Relaxed point defects in RuGe4 (I4/mcm)

Each is one defect in a periodic cell, named by the atoms that it adds and removes. Nearby atoms may have rearranged, and its site needn't be the most stable one. Unless it was free, the lattice is the bulk crystal's, which may come from another functional.

One Ru vacancy (Ge40Ru9), relaxed in r2SCAN:
49
Lattice="0 0 9.6906 -9.1131 -3.0377 -4.8453 3.0377 -9.1131 4.8453" pbc="T T T"
Ge -8.196 -5.153 -3.422
Ge -6.885 -4.001 -1.347
Ge -5.054 -2.047 -1.307
Ge -5.061 -8.076 1.269
Ge -2.094 -7.011 1.315
Ge -3.981 -5.139 1.315
Ge -1.015 -4.075 1.269
Ge -7.058 -3.976 1.294
Ge -5.129 -2.075 1.285
Ge -3.96 -11.234 1.423
Ge -2.115 -0.917 1.423
Ru -3.013 -9.096 2.415
Ru -6.086 -6.058 2.412
Ru 0.01 -6.093 2.412
Ru -3.063 -3.055 2.415
Ge -5.112 -9.923 3.498
Ge -0.918 -8.166 3.521
Ge -7.066 -8.092 3.538
Ge -8.184 -5.124 3.539
Ge 0.991 -4.059 3.538
Ge -5.157 -3.985 3.521
Ge -0.964 -2.228 3.498
Ge -4.017 -7.039 3.556
Ge -2.059 -5.112 3.556
Ge -5.138 -10.096 6.139
Ge -7.038 -8.167 6.13
Ge -1.037 -8.099 6.115
Ge -5.038 -4.052 6.115
Ge 0.963 -3.984 6.13
Ge -0.938 -2.055 6.139
Ge -3.974 -7.019 6.16
Ge -2.102 -5.132 6.16
Ge 2.121 -6.998 6.268
Ru -3.056 -9.123 7.258
Ru -6.058 -6.101 7.261
Ru -0.017 -6.05 7.261
Ru -3.02 -3.028 7.258
Ru 0 0 7.283
Ge 0.81 -8.149 8.343
Ge -3.989 -11.222 8.384
Ge -1.021 -10.104 8.383
Ge -5.129 -8.195 8.367
Ge -2.074 -7.054 8.402
Ge -4.001 -5.096 8.402
Ge -0.947 -3.956 8.367
Ge -2.086 -0.929 8.384
Ge -0.947 -10.076 10.975
Ge 0.983 -8.175 10.984
Ge 2.108 -7.027 13.23
